Relaxed structures: GaAs0.3125Sb0.6875/Al0.875Ga0.125As0.75Sb0.25 on In0.25Ga0.75As(001)

Each layer is strained to the substrate's lattice, and an alloy is one quasirandom cell.

Bulk Al0.875Ga0.125As0.75Sb0.25, strained in its (001) plane (14 Al, 12 As, 2 Ga and 4 Sb atoms), relaxed in r2SCAN+rVV10:
32
Lattice="8.1459 0 0 0 8.1459 0 0 0 11.6228" pbc="T T T"
Al 3.97 0.001 0.641
Al 0.111 4.088 0.631
Al 0.096 8.13 0.619
Ga 3.969 4.074 0.673
As 2.012 4.092 2.148
Sb 6.125 4.095 2.15
As 2.018 8.124 2.148
Sb 6.12 8.122 2.147
Al 1.95 2.05 3.513
Al 2.026 6.091 3.6
Al 6.228 2.033 3.725
Al 6.105 6.11 3.81
As 0.079 2.058 5.123
Sb 4.027 2.052 5.111
As 0.054 6.089 5.113
As 4.007 6.078 5.109
Al 0.115 8.14 6.484
Al 0.025 4.083 6.572
Al 3.945 8.038 6.564
Al 4.056 4.165 6.654
As 2.019 4.087 8.02
As 6.129 4.091 8.02
As 2.01 8.13 8.032
Sb 6.119 8.14 8.011
Al 2.036 2.046 9.402
Al 2.022 6.1 9.42
Al 6.106 2.139 9.527
Ga 6.123 6.033 9.534
As 0.048 2.051 10.864
As 4.022 2.055 10.867
As 0.051 6.096 10.864
As 4.026 6.093 10.868

A superlattice of the two layers (21 Al, 26 As, 27 Ga and 22 Sb atoms), relaxed in r2SCAN:
96
Lattice="8.1459 0 0 0 8.1459 0 0 0 35.8872" pbc="T T T"
Ga 0.039 4.107 0.681
Ga 4.043 4.175 0.809
Ga 0.097 8.106 0.817
Ga 3.959 8.06 0.944
Sb 6.155 4.12 2.311
Sb 1.996 4.103 2.366
As 1.986 8.09 2.393
Sb 6.141 8.106 2.391
Ga 1.949 1.942 3.808
Ga 6.217 2.071 3.895
Ga 2.002 6.175 3.939
Ga 6.136 6.079 4.025
Sb 4.053 2.043 5.34
As 0.04 2.046 5.35
As 0.027 6.102 5.409
As 4.042 6.092 5.361
Ga 0.007 0.013 6.747
Ga 0.087 4.066 6.825
Ga 4.074 8.051 6.803
Ga 3.974 4.154 6.882
As 2.019 4.087 8.358
Sb 6.115 4.082 8.39
Sb 2.027 8.14 8.37
Sb 6.125 8.135 8.362
Ga 2.036 2.142 9.858
Ga 2.023 6.012 9.87
Ga 6.104 2.013 9.969
Ga 6.12 6.131 9.984
Sb 0.031 2.031 11.529
Sb 4.037 2.034 11.527
Sb 0.034 6.11 11.523
Sb 4.038 6.11 11.53
Ga 4.098 4.067 13.118
Ga 8.122 4.087 13.1
Ga 3.958 0.004 13.17
Ga 0.109 8.125 13.155
Sb 2.026 4.08 14.656
Sb 6.123 4.086 14.739
As 2.024 8.125 14.675
Sb 6.117 8.136 14.671
Ga 1.963 1.946 16.128
Ga 2.048 6.184 16.193
Ga 6.219 2.015 16.292
Ga 6.095 6.136 16.346
As 0.058 6.137 17.647
As 0.079 2.006 17.701
Sb 4.031 2.006 17.708
As 4.013 6.139 17.71
Al 0.113 4.103 19.034
Al 0.107 8.111 19.104
Ga 3.96 4.161 19.174
Al 3.952 8.041 19.251
As 1.98 4.114 20.619
Sb 6.148 4.117 20.611
As 1.98 8.102 20.696
Sb 6.15 8.099 20.669
Al 1.944 2.066 22.002
Al 1.998 6.073 22.13
Al 6.236 2.048 22.197
Al 6.129 6.094 22.33
As 0.076 2.066 23.618
Sb 4.032 2.059 23.588
As 4.01 6.07 23.606
As 0.052 6.08 23.657
Al 0.113 0.004 24.995
Al 0.023 4.072 25.091
Al 3.945 8.041 25.052
Al 4.057 4.159 25.154
Sb 6.113 0 26.517
As 2.024 4.084 26.525
As 6.125 4.086 26.527
As 2.016 8.134 26.537
Al 2.037 2.051 27.913
Al 2.025 6.095 27.926
Al 6.106 2.144 28.038
Ga 6.124 6.031 28.037
As 0.048 2.063 29.376
As 4.023 2.067 29.375
As 0.052 6.086 29.375
As 4.027 6.086 29.377
Al 3.97 0.008 30.749
Al 0.095 8.133 30.735
Al 0.109 4.089 30.794
Ga 3.97 4.074 30.825
As 2.024 8.133 32.246
As 2.018 4.092 32.316
Sb 6.119 4.091 32.326
Sb 6.114 8.13 32.25
Al 1.955 2.02 33.655
Al 2.042 6.133 33.727
Al 6.229 2 33.878
Al 6.087 6.149 33.941
As 0.054 6.146 35.196
As 0.085 2.001 35.259
Sb 4.025 2.004 35.271
As 4.005 6.156 35.263
